Relaxed structures from a DFT study of an adlayer of CH3O on Ni/Si-terminated NiSi(111)

They can include metastable forms and reference structures, such as a clean host or a free molecule. Learned potentials proposed many of the starting structures, and made any amorphous part.

A slab (C5H15Ni42O5Si48), relaxed in rev-vdW-DF2 with the first 51 atoms held:
115
Lattice="12.2077 0 0 -3.6401 9.4845 0 0 0 25" pbc="T T F"
Si 10.925 0.632 6
Si 5.643 3.794 6
Si 0.36 6.955 6
Ni 10.224 2.833 6.214
Ni 4.942 5.995 6.214
Ni -0.341 9.156 6.214
Si 5.426 0.475 6.349
Si 0.144 3.637 6.349
Si 7.069 6.798 6.349
Si 1.746 1.488 6.425
Si 8.671 4.65 6.425
Si 3.389 7.811 6.425
Ni 3.874 2.291 6.56
Ni -1.409 5.453 6.56
Ni 5.516 8.614 6.56
Si 8.455 1.331 6.774
Si 3.172 4.492 6.774
Si -2.11 7.654 6.774
Ni 6.365 2.25 7.511
Ni 1.083 5.412 7.511
Ni 8.008 8.573 7.511
Ni -0.119 1.743 7.78
Ni 6.806 4.905 7.78
Ni 1.523 8.066 7.78
Si 9.998 2.662 8.517
Si 4.716 5.824 8.517
Si -0.567 8.985 8.517
Ni 2.372 1.702 8.731
Ni 9.297 4.863 8.731
Ni 4.015 8.025 8.731
Si 6.102 0.357 8.942
Si 4.499 2.505 8.866
Si 0.82 3.518 8.942
Si -0.783 5.667 8.866
Si 7.745 6.68 8.942
Si 6.142 8.828 8.866
Ni 8.229 1.16 9.077
Ni 2.947 4.321 9.077
Ni -2.336 7.483 9.077
Si 0.603 0.2 9.291
Si 7.528 3.361 9.291
Si 2.246 6.522 9.291
Ni 10.721 1.119 10.028
Ni 5.438 4.28 10.028
Ni 0.156 7.441 10.028
Ni 4.236 0.612 10.296
Ni -1.046 3.773 10.296
Ni 5.879 6.934 10.296
Si 2.147 1.531 11.033
Si 9.072 4.692 11.033
Si 3.789 7.854 11.033
Ni 8.357 6.902 11.238
Ni 6.718 0.572 11.251
Ni 1.415 3.723 11.252
Si 8.867 1.37 11.416
Si 3.561 4.509 11.411
Si -1.708 7.682 11.414
Si 5.163 2.385 11.465
Si -0.12 5.543 11.459
Si 6.81 8.714 11.453
Ni 7.311 3.167 11.579
Ni 2.033 6.32 11.576
Ni -3.245 9.481 11.572
Si 6.644 5.386 11.743
Si -0.328 2.214 11.777
Si 1.346 8.55 11.758
Ni 9.773 3.156 12.622
Ni 4.472 6.288 12.62
Ni -0.82 9.46 12.643
Ni 3.273 2.633 12.85
Ni 4.919 8.949 12.827
Ni -1.989 5.8 12.851
Si 1.204 3.387 13.64
Si 8.154 6.559 13.621
Ni 7.389 8.84 13.648
Si 6.518 0.276 13.65
Ni 5.747 2.503 13.689
Ni 0.474 5.684 13.675
Si 4.321 4.323 13.944
Ni 6.445 5.015 13.907
Si 2.586 6.509 13.934
Ni 1.151 8.219 13.947
Si 0.917 0.203 13.95
Si 9.494 1.205 13.978
Ni -0.559 1.888 13.968
Si 7.857 3.235 13.95
Si -0.966 7.494 13.971
Si 4.122 1.005 14.291
Si -1.131 4.17 14.315
Si 5.811 7.296 14.262
O 3.327 5.269 15.148
O -1.948 8.441 15.191
O 3.668 1.18 15.894
O -1.531 4.406 15.921
O 5.377 7.295 15.876
H 8.572 7.716 16.199
H 2.793 3.642 16.343
C 2.735 4.74 16.366
H 1.685 5.062 16.411
C -2.563 7.881 16.381
H 4.338 9.037 16.373
H -2.072 6.923 16.604
C 5.207 8.439 16.703
H 6.102 9.087 16.688
H 11.102 2.559 16.819
H 9.372 3.02 16.778
C 10.399 3.406 16.897
H 0.58 8.893 16.866
C 4.305 0.505 16.974
H 5.377 0.769 17.03
H 3.312 5.144 17.209
H -2.416 8.602 17.197
H 5.032 8.088 17.731
H 3.812 0.818 17.905
H 10.495 3.87 17.89

A slab (C5H15Ni42O5Si48), relaxed in rev-vdW-DF2 with the first 51 atoms held:
115
Lattice="12.2077 0 0 -3.6401 9.4845 0 0 0 25" pbc="T T F"
Si 10.925 0.632 6
Si 5.643 3.794 6
Si 0.36 6.955 6
Ni 10.224 2.833 6.214
Ni 4.942 5.995 6.214
Ni -0.341 9.156 6.214
Si 5.426 0.475 6.349
Si 0.144 3.637 6.349
Si 7.069 6.798 6.349
Si 1.746 1.488 6.425
Si 8.671 4.65 6.425
Si 3.389 7.811 6.425
Ni 3.874 2.291 6.56
Ni -1.409 5.453 6.56
Ni 5.516 8.614 6.56
Si 8.455 1.331 6.774
Si 3.172 4.492 6.774
Si -2.11 7.654 6.774
Ni 6.365 2.25 7.511
Ni 1.083 5.412 7.511
Ni 8.008 8.573 7.511
Ni -0.119 1.743 7.78
Ni 6.806 4.905 7.78
Ni 1.523 8.066 7.78
Si 9.998 2.662 8.517
Si 4.716 5.824 8.517
Si -0.567 8.985 8.517
Ni 2.372 1.702 8.731
Ni 9.297 4.863 8.731
Ni 4.015 8.025 8.731
Si 6.102 0.357 8.942
Si 4.499 2.505 8.866
Si 0.82 3.518 8.942
Si -0.783 5.667 8.866
Si 7.745 6.68 8.942
Si 6.142 8.828 8.866
Ni 8.229 1.16 9.077
Ni 2.947 4.321 9.077
Ni -2.336 7.483 9.077
Si 0.603 0.2 9.291
Si 7.528 3.361 9.291
Si 2.246 6.522 9.291
Ni 10.721 1.119 10.028
Ni 5.438 4.28 10.028
Ni 0.156 7.441 10.028
Ni 4.236 0.612 10.296
Ni -1.046 3.773 10.296
Ni 5.879 6.934 10.296
Si 2.147 1.531 11.033
Si 9.072 4.692 11.033
Si 3.789 7.854 11.033
Ni 1.424 3.722 11.248
Ni 8.349 6.896 11.235
Ni 6.713 0.578 11.264
Si 8.869 1.359 11.427
Si 5.151 2.397 11.439
Si 3.576 4.518 11.431
Si -1.712 7.677 11.417
Si -0.113 5.542 11.478
Ni 2.038 6.311 11.546
Si 6.809 8.71 11.454
Ni 0.397 0.001 11.573
Ni 7.317 3.162 11.566
Si 1.344 8.539 11.746
Si -0.326 2.218 11.773
Si 6.623 5.381 11.753
Ni 9.779 3.151 12.611
Ni -0.835 9.469 12.639
Ni 4.453 6.255 12.724
Ni 3.276 2.658 12.845
Ni 4.922 8.94 12.84
Ni -1.994 5.786 12.858
Si 6.519 0.247 13.645
Ni 5.77 2.474 13.617
Si 1.234 3.438 13.642
Si 8.146 6.537 13.612
Ni 7.397 8.857 13.637
Ni 0.485 5.694 13.711
Si 2.541 6.614 13.835
Si 0.926 0.22 13.948
Si 7.86 3.229 13.944
Ni 6.425 4.988 13.899
Ni 1.09 8.264 13.917
Si 9.503 1.211 14.008
Ni -0.542 1.906 13.965
Si -1 7.494 13.961
Si 4.283 4.229 14.179
Si 4.129 1.03 14.264
Si -1.14 4.163 14.314
Si 5.848 7.295 14.268
O -1.989 8.445 15.163
O 3.905 4.409 15.794
O 3.73 1.053 15.886
O -1.575 4.386 15.91
O 5.651 7.352 15.919
H 2.296 3.143 16.227
H 8.518 8.109 16.333
H 1.989 4.901 16.449
H -2.426 6.828 16.407
H 3.662 7.006 16.448
C -2.609 7.912 16.369
H 4.147 8.732 16.356
C 2.743 4.1 16.55
C 4.484 7.718 16.64
H 5.188 2.247 16.805
H 5.441 0.474 16.942
C 4.682 1.276 16.929
H -0.67 2.771 16.898
H 9.749 2.752 16.862
C 10.635 3.403 16.943
H -2.141 8.419 17.223
H 3.043 4.014 17.606
H 4.729 7.703 17.712
H 4.137 1.267 17.883
H 10.607 3.932 17.907

A slab (C5H15Ni42O5Si48), relaxed in rev-vdW-DF2 with the first 51 atoms held:
115
Lattice="12.2077 0 0 -3.6401 9.4845 0 0 0 25" pbc="T T F"
Si 10.925 0.632 6
Si 5.643 3.794 6
Si 0.36 6.955 6
Ni 10.224 2.833 6.214
Ni 4.942 5.995 6.214
Ni -0.341 9.156 6.214
Si 5.426 0.475 6.349
Si 0.144 3.637 6.349
Si 7.069 6.798 6.349
Si 1.746 1.488 6.425
Si 8.671 4.65 6.425
Si 3.389 7.811 6.425
Ni 3.874 2.291 6.56
Ni -1.409 5.453 6.56
Ni 5.516 8.614 6.56
Si 8.455 1.331 6.774
Si 3.172 4.492 6.774
Si -2.11 7.654 6.774
Ni 6.365 2.25 7.511
Ni 1.083 5.412 7.511
Ni 8.008 8.573 7.511
Ni -0.119 1.743 7.78
Ni 6.806 4.905 7.78
Ni 1.523 8.066 7.78
Si 9.998 2.662 8.517
Si 4.716 5.824 8.517
Si -0.567 8.985 8.517
Ni 2.372 1.702 8.731
Ni 9.297 4.863 8.731
Ni 4.015 8.025 8.731
Si 6.102 0.357 8.942
Si 4.499 2.505 8.866
Si 0.82 3.518 8.942
Si -0.783 5.667 8.866
Si 7.745 6.68 8.942
Si 6.142 8.828 8.866
Ni 8.229 1.16 9.077
Ni 2.947 4.321 9.077
Ni -2.336 7.483 9.077
Si 0.603 0.2 9.291
Si 7.528 3.361 9.291
Si 2.246 6.522 9.291
Ni 10.721 1.119 10.028
Ni 5.438 4.28 10.028
Ni 0.156 7.441 10.028
Ni 4.236 0.612 10.296
Ni -1.046 3.773 10.296
Ni 5.879 6.934 10.296
Si 2.147 1.531 11.033
Si 9.072 4.692 11.033
Si 3.789 7.854 11.033
Ni 8.357 6.901 11.237
Ni 6.718 0.572 11.251
Ni 1.415 3.723 11.253
Si 8.866 1.369 11.416
Si 3.561 4.509 11.411
Si -1.708 7.682 11.414
Si 5.163 2.385 11.466
Si -0.12 5.543 11.459
Si 6.809 8.714 11.453
Ni 7.311 3.167 11.579
Ni 2.033 6.32 11.576
Ni -3.245 9.481 11.571
Si 6.644 5.386 11.743
Si -0.328 2.215 11.776
Si 1.345 8.55 11.758
Ni 9.772 3.155 12.62
Ni 4.472 6.288 12.62
Ni -0.82 9.459 12.643
Ni 4.919 8.949 12.829
Ni 3.272 2.633 12.85
Ni -1.989 5.8 12.851
Si 1.203 3.387 13.642
Si 8.154 6.559 13.619
Ni 7.389 8.841 13.648
Si 6.517 0.276 13.65
Ni 5.746 2.503 13.69
Ni 0.474 5.683 13.676
Si 4.322 4.323 13.944
Ni 6.446 5.015 13.906
Si 2.585 6.508 13.933
Ni 1.15 8.218 13.947
Si 0.917 0.203 13.95
Si 9.494 1.206 13.98
Ni -0.559 1.888 13.967
Si 7.858 3.233 13.952
Si -0.967 7.494 13.971
Si 4.121 1.005 14.292
Si -1.133 4.169 14.312
Si 5.811 7.296 14.263
O 3.328 5.27 15.149
O -1.95 8.44 15.191
O 3.665 1.18 15.894
O -1.549 4.399 15.916
O 5.385 7.294 15.878
H 8.568 7.704 16.19
H 2.758 3.642 16.328
C 2.737 4.742 16.367
H 1.699 5.097 16.432
C -2.569 7.878 16.379
H 4.278 8.998 16.359
H -2.072 6.926 16.609
H 9.526 2.854 16.749
C 5.169 8.437 16.696
H 6.038 9.119 16.678
H -0.907 2.655 16.889
C 10.477 3.391 16.906
H 0.548 8.877 16.852
C 4.282 0.486 16.973
H 5.355 0.739 17.045
H 3.339 5.114 17.208
H -2.435 8.603 17.193
H 5.005 8.087 17.726
H 3.78 0.794 17.903
H 10.451 3.887 17.888

A slab (C5H15Ni42O5Si48), relaxed in rev-vdW-DF2 with the first 51 atoms held:
115
Lattice="12.2077 0 0 -3.6401 9.4845 0 0 0 25" pbc="T T F"
Si 10.925 0.632 6
Si 5.643 3.794 6
Si 0.36 6.955 6
Ni 10.224 2.833 6.214
Ni 4.942 5.995 6.214
Ni -0.341 9.156 6.214
Si 5.426 0.475 6.349
Si 0.144 3.637 6.349
Si 7.069 6.798 6.349
Si 1.746 1.488 6.425
Si 8.671 4.65 6.425
Si 3.389 7.811 6.425
Ni 3.874 2.291 6.56
Ni -1.409 5.453 6.56
Ni 5.516 8.614 6.56
Si 8.455 1.331 6.774
Si 3.172 4.492 6.774
Si -2.11 7.654 6.774
Ni 6.365 2.25 7.511
Ni 1.083 5.412 7.511
Ni 8.008 8.573 7.511
Ni -0.119 1.743 7.78
Ni 6.806 4.905 7.78
Ni 1.523 8.066 7.78
Si 9.998 2.662 8.517
Si 4.716 5.824 8.517
Si -0.567 8.985 8.517
Ni 2.372 1.702 8.731
Ni 9.297 4.863 8.731
Ni 4.015 8.025 8.731
Si 6.102 0.357 8.942
Si 4.499 2.505 8.866
Si 0.82 3.518 8.942
Si -0.783 5.667 8.866
Si 7.745 6.68 8.942
Si 6.142 8.828 8.866
Ni 8.229 1.16 9.077
Ni 2.947 4.321 9.077
Ni -2.336 7.483 9.077
Si 0.603 0.2 9.291
Si 7.528 3.361 9.291
Si 2.246 6.522 9.291
Ni 10.721 1.119 10.028
Ni 5.438 4.28 10.028
Ni 0.156 7.441 10.028
Ni 4.236 0.612 10.296
Ni -1.046 3.773 10.296
Ni 5.879 6.934 10.296
Si 2.147 1.531 11.033
Si 9.072 4.692 11.033
Si 3.789 7.854 11.033
Ni 8.358 6.901 11.237
Ni 6.718 0.572 11.251
Ni 1.416 3.723 11.252
Si 8.866 1.369 11.416
Si 3.561 4.509 11.411
Si -1.708 7.682 11.414
Si 5.163 2.385 11.466
Si -0.12 5.543 11.459
Si 6.809 8.714 11.453
Ni 7.311 3.167 11.579
Ni 2.033 6.32 11.576
Ni -3.245 9.481 11.572
Si 6.644 5.386 11.743
Si -0.327 2.215 11.776
Si 1.346 8.55 11.758
Ni 9.772 3.156 12.62
Ni 4.472 6.288 12.62
Ni -0.82 9.459 12.643
Ni 4.919 8.949 12.828
Ni 3.273 2.633 12.85
Ni -1.989 5.799 12.852
Si 1.204 3.387 13.641
Si 8.154 6.559 13.619
Ni 7.389 8.84 13.648
Si 6.518 0.276 13.65
Ni 5.747 2.503 13.69
Ni 0.475 5.683 13.675
Si 4.322 4.323 13.944
Ni 6.446 5.015 13.907
Si 2.586 6.508 13.934
Ni 1.151 8.218 13.947
Si 0.917 0.202 13.951
Si 9.494 1.206 13.979
Ni -0.558 1.887 13.967
Si 7.858 3.234 13.952
Si -0.967 7.494 13.971
Si 4.121 1.005 14.292
Si -1.132 4.168 14.312
Si 5.811 7.296 14.263
O 3.328 5.269 15.148
O -1.949 8.438 15.192
O 3.667 1.179 15.894
O -1.543 4.395 15.918
O 5.381 7.297 15.877
H 8.57 7.702 16.192
H 2.762 3.642 16.33
C 2.737 4.742 16.367
H 1.698 5.093 16.43
C -2.567 7.876 16.38
H 4.317 9.026 16.365
H -2.07 6.923 16.608
C 5.194 8.442 16.7
H 6.08 9.102 16.684
H 9.539 2.856 16.768
H -0.894 2.642 16.869
C 10.498 3.385 16.907
H 0.551 8.879 16.857
C 4.289 0.488 16.973
H 5.364 0.738 17.037
H 3.336 5.117 17.208
H -2.432 8.6 17.194
H 5.021 8.092 17.729
H 3.794 0.802 17.904
H 10.496 3.876 17.892

A slab (C6H18Ni42O6Si48), relaxed in rev-vdW-DF2 with the first 51 atoms held:
120
Lattice="12.2077 0 0 -3.6401 9.4845 0 0 0 25" pbc="T T F"
Si 10.925 0.632 6
Si 5.643 3.794 6
Si 0.36 6.955 6
Ni 10.224 2.833 6.214
Ni 4.942 5.995 6.214
Ni -0.341 9.156 6.214
Si 5.426 0.475 6.349
Si 0.144 3.637 6.349
Si 7.069 6.798 6.349
Si 1.746 1.488 6.425
Si 8.671 4.65 6.425
Si 3.389 7.811 6.425
Ni 3.874 2.291 6.56
Ni -1.409 5.453 6.56
Ni 5.516 8.614 6.56
Si 8.455 1.331 6.774
Si 3.172 4.492 6.774
Si -2.11 7.654 6.774
Ni 6.365 2.25 7.511
Ni 1.083 5.412 7.511
Ni 8.008 8.573 7.511
Ni -0.119 1.743 7.78
Ni 6.806 4.905 7.78
Ni 1.523 8.066 7.78
Si 9.998 2.662 8.517
Si 4.716 5.824 8.517
Si -0.567 8.985 8.517
Ni 2.372 1.702 8.731
Ni 9.297 4.863 8.731
Ni 4.015 8.025 8.731
Si 6.102 0.357 8.942
Si 4.499 2.505 8.866
Si 0.82 3.518 8.942
Si -0.783 5.667 8.866
Si 7.745 6.68 8.942
Si 6.142 8.828 8.866
Ni 8.229 1.16 9.077
Ni 2.947 4.321 9.077
Ni -2.336 7.483 9.077
Si 0.603 0.2 9.291
Si 7.528 3.361 9.291
Si 2.246 6.522 9.291
Ni 10.721 1.119 10.028
Ni 5.438 4.28 10.028
Ni 0.156 7.441 10.028
Ni 4.236 0.612 10.296
Ni -1.046 3.773 10.296
Ni 5.879 6.934 10.296
Si 2.147 1.531 11.033
Si 9.072 4.692 11.033
Si 3.789 7.854 11.033
Ni 6.712 0.572 11.235
Ni 1.429 3.734 11.236
Ni 8.354 6.895 11.236
Si 8.854 1.359 11.409
Si 3.572 4.521 11.409
Si -1.711 7.682 11.409
Si 5.163 2.387 11.461
Si -0.12 5.548 11.461
Si 6.805 8.71 11.461
Ni 7.317 3.158 11.573
Ni 2.035 6.319 11.573
Ni -3.248 9.481 11.573
Si -0.293 2.224 11.756
Si 6.632 5.386 11.756
Si 1.349 8.547 11.755
Ni 9.75 3.138 12.643
Ni 4.468 6.3 12.642
Ni -0.815 9.461 12.641
Ni 3.284 2.644 12.852
Ni -1.998 5.805 12.853
Ni 4.926 8.967 12.853
Si 6.495 0.253 13.621
Si 1.213 3.412 13.622
Si 8.138 6.573 13.623
Ni 5.761 2.525 13.673
Ni 0.479 5.687 13.671
Ni 7.404 8.847 13.671
Si 0.939 0.205 13.943
Ni -0.51 1.896 13.944
Si 7.862 3.364 13.946
Ni 6.415 5.057 13.943
Si 2.582 6.531 13.943
Ni 1.132 8.221 13.943
Si 9.594 1.166 13.965
Si 4.309 4.329 13.966
Si -0.971 7.49 13.965
Si 4.145 1.014 14.293
Si -1.136 4.175 14.294
Si 5.789 7.336 14.294
O 8.623 2.111 15.203
O 3.33 5.274 15.197
O -1.947 8.436 15.198
O 3.676 1.22 15.89
O -1.596 4.384 15.893
O 5.327 7.539 15.893
H 7.488 0.583 16.093
H 9.272 6.839 16.135
H 2.468 3.633 16.179
C 7.972 1.536 16.361
C 2.659 4.704 16.351
C -2.606 7.867 16.356
H 1.71 5.238 16.492
H 8.734 8.497 16.596
H 7.22 2.254 16.716
H 11.095 2.49 16.654
H 5.752 5.644 16.686
H 0.519 8.826 16.688
C 4.096 0.407 16.976
C -1.218 3.542 16.974
C 5.742 6.712 16.971
H 8.743 1.359 17.124
H 3.319 4.837 17.22
H -1.882 7.86 17.183
H 5.089 0.725 17.342
H 6.757 6.988 17.31
H -0.256 3.872 17.404
H 3.366 0.52 17.792
H 10.213 3.609 17.752
H 5.039 6.86 17.806

A slab (C6H18Ni42O6Si48), relaxed in rev-vdW-DF2 with the first 51 atoms held:
120
Lattice="12.2077 0 0 -3.6401 9.4845 0 0 0 25" pbc="T T F"
Si 10.925 0.632 6
Si 5.643 3.794 6
Si 0.36 6.955 6
Ni 10.224 2.833 6.214
Ni 4.942 5.995 6.214
Ni -0.341 9.156 6.214
Si 5.426 0.475 6.349
Si 0.144 3.637 6.349
Si 7.069 6.798 6.349
Si 1.746 1.488 6.425
Si 8.671 4.65 6.425
Si 3.389 7.811 6.425
Ni 3.874 2.291 6.56
Ni -1.409 5.453 6.56
Ni 5.516 8.614 6.56
Si 8.455 1.331 6.774
Si 3.172 4.492 6.774
Si -2.11 7.654 6.774
Ni 6.365 2.25 7.511
Ni 1.083 5.412 7.511
Ni 8.008 8.573 7.511
Ni -0.119 1.743 7.78
Ni 6.806 4.905 7.78
Ni 1.523 8.066 7.78
Si 9.998 2.662 8.517
Si 4.716 5.824 8.517
Si -0.567 8.985 8.517
Ni 2.372 1.702 8.731
Ni 9.297 4.863 8.731
Ni 4.015 8.025 8.731
Si 6.102 0.357 8.942
Si 4.499 2.505 8.866
Si 0.82 3.518 8.942
Si -0.783 5.667 8.866
Si 7.745 6.68 8.942
Si 6.142 8.828 8.866
Ni 8.229 1.16 9.077
Ni 2.947 4.321 9.077
Ni -2.336 7.483 9.077
Si 0.603 0.2 9.291
Si 7.528 3.361 9.291
Si 2.246 6.522 9.291
Ni 10.721 1.119 10.028
Ni 5.438 4.28 10.028
Ni 0.156 7.441 10.028
Ni 4.236 0.612 10.296
Ni -1.046 3.773 10.296
Ni 5.879 6.934 10.296
Si 2.147 1.531 11.033
Si 9.072 4.692 11.033
Si 3.789 7.854 11.033
Ni 1.431 3.73 11.229
Ni 6.717 0.578 11.253
Ni 8.34 6.901 11.253
Si 8.867 1.354 11.436
Si 3.58 4.514 11.426
Si -1.716 7.668 11.419
Si 6.798 8.717 11.435
Si 5.165 2.396 11.455
Ni 7.328 3.149 11.544
Si -0.109 5.543 11.479
Ni 2.039 6.316 11.549
Ni 0.401 0.001 11.568
Si 6.617 5.372 11.749
Si 1.353 8.541 11.744
Si -0.305 2.225 11.752
Ni -0.819 9.463 12.627
Ni 9.753 3.094 12.716
Ni 4.435 6.271 12.691
Ni 3.288 2.649 12.841
Ni -1.995 5.764 12.86
Ni 4.942 8.962 12.853
Si 6.539 0.256 13.636
Ni 5.806 2.5 13.642
Si 1.249 3.437 13.618
Si 8.135 6.514 13.627
Ni 7.439 8.802 13.601
Ni 0.504 5.688 13.704
Si 7.84 3.486 13.84
Si 0.947 0.192 13.944
Ni -0.492 1.883 13.922
Ni 6.326 5.071 13.901
Si 2.558 6.626 13.855
Si -0.973 7.476 13.936
Ni 1.109 8.271 13.916
Si 9.6 1.061 14.169
Si 4.246 4.22 14.193
Si 4.147 1.035 14.263
Si -1.118 4.15 14.316
Si 5.796 7.333 14.28
O -1.957 8.424 15.145
O 9.251 1.261 15.782
O 3.872 4.359 15.818
O 3.654 1.059 15.86
O -1.552 4.342 15.912
O 5.378 7.487 15.883
H 7.56 0.104 16.187
H 2.183 3.191 16.208
H -2.595 6.823 16.325
H 1.98 4.964 16.442
C -2.533 7.92 16.378
C 2.681 4.118 16.549
H 8.671 8.354 16.491
C 8.112 0.98 16.572
H 7.44 1.855 16.591
H -0.64 2.617 16.693
H 6.968 6.476 16.808
H 5.076 2.191 16.896
C 4.504 1.252 16.986
C -1.092 3.569 17.019
C 5.911 6.745 16.977
H 5.204 0.406 17.098
H 5.334 5.818 17.121
H -1.874 8.233 17.2
H 8.452 0.754 17.595
H 2.953 4.003 17.61
H -0.349 4.152 17.59
H 10.256 3.341 17.666
H 3.866 1.305 17.881
H 5.84 7.373 17.878

A slab (C6H18Ni42O6Si48), relaxed in rev-vdW-DF2 with the first 51 atoms held:
120
Lattice="12.2077 0 0 -3.6401 9.4845 0 0 0 25" pbc="T T F"
Si 10.925 0.632 6
Si 5.643 3.794 6
Si 0.36 6.955 6
Ni 10.224 2.833 6.214
Ni 4.942 5.995 6.214
Ni -0.341 9.156 6.214
Si 5.426 0.475 6.349
Si 0.144 3.637 6.349
Si 7.069 6.798 6.349
Si 1.746 1.488 6.425
Si 8.671 4.65 6.425
Si 3.389 7.811 6.425
Ni 3.874 2.291 6.56
Ni -1.409 5.453 6.56
Ni 5.516 8.614 6.56
Si 8.455 1.331 6.774
Si 3.172 4.492 6.774
Si -2.11 7.654 6.774
Ni 6.365 2.25 7.511
Ni 1.083 5.412 7.511
Ni 8.008 8.573 7.511
Ni -0.119 1.743 7.78
Ni 6.806 4.905 7.78
Ni 1.523 8.066 7.78
Si 9.998 2.662 8.517
Si 4.716 5.824 8.517
Si -0.567 8.985 8.517
Ni 2.372 1.702 8.731
Ni 9.297 4.863 8.731
Ni 4.015 8.025 8.731
Si 6.102 0.357 8.942
Si 4.499 2.505 8.866
Si 0.82 3.518 8.942
Si -0.783 5.667 8.866
Si 7.745 6.68 8.942
Si 6.142 8.828 8.866
Ni 8.229 1.16 9.077
Ni 2.947 4.321 9.077
Ni -2.336 7.483 9.077
Si 0.603 0.2 9.291
Si 7.528 3.361 9.291
Si 2.246 6.522 9.291
Ni 10.721 1.119 10.028
Ni 5.438 4.28 10.028
Ni 0.156 7.441 10.028
Ni 4.236 0.612 10.296
Ni -1.046 3.773 10.296
Ni 5.879 6.934 10.296
Si 2.147 1.531 11.033
Si 9.072 4.692 11.033
Si 3.789 7.854 11.033
Ni 6.707 0.58 11.249
Ni 1.438 3.732 11.238
Ni 8.346 6.892 11.232
Si 8.855 1.354 11.415
Si 5.153 2.397 11.438
Si 3.584 4.521 11.43
Si -1.716 7.672 11.412
Si -0.111 5.546 11.478
Ni 2.041 6.311 11.548
Si 6.806 8.706 11.464
Ni 0.391 0 11.575
Ni 7.323 3.159 11.565
Si 1.349 8.538 11.742
Si -0.29 2.227 11.754
Si 6.617 5.384 11.759
Ni 9.76 3.137 12.636
Ni -0.837 9.461 12.633
Ni 4.458 6.263 12.713
Ni 3.291 2.66 12.851
Ni -2.002 5.789 12.858
Ni 4.931 8.949 12.858
Si 6.497 0.226 13.621
Ni 5.785 2.496 13.609
Si 1.248 3.445 13.632
Si 8.131 6.554 13.618
Ni 0.503 5.697 13.701
Ni 7.404 8.842 13.675
Si 2.557 6.652 13.845
Ni -0.491 1.907 13.943
Si 7.865 3.363 13.936
Ni 6.395 5.032 13.927
Ni 1.076 8.266 13.912
Si 0.937 0.199 13.951
Si 9.608 1.165 13.957
Si -0.999 7.482 13.96
Si 4.286 4.228 14.196
Si 4.141 1.033 14.268
Si -1.129 4.172 14.297
Si 5.796 7.315 14.313
O 8.618 2.113 15.178
O -1.963 8.429 15.201
O 3.882 4.441 15.799
O 3.686 1.19 15.869
O -1.597 4.373 15.892
O 5.362 7.523 15.91
H 7.65 0.52 16.141
H 2.231 3.215 16.176
H 9.409 6.783 16.198
C 7.966 1.555 16.348
C -2.637 7.861 16.356
H 2.018 4.965 16.543
H 8.606 8.373 16.477
H 7.093 2.18 16.578
C 2.731 4.122 16.559
H 11.133 2.507 16.696
H 6.331 5.825 16.684
H 0.47 8.792 16.689
C 4.144 0.382 16.943
C -1.166 3.57 16.984
C 5.782 6.725 17.013
H 5.183 0.639 17.217
H 8.692 1.57 17.172
H -1.991 8.025 17.23
H -0.186 3.915 17.358
H 3.05 3.93 17.596
H 4.895 6.4 17.577
H 6.432 7.328 17.671
H 3.494 0.571 17.811
H 10.3 3.665 17.793
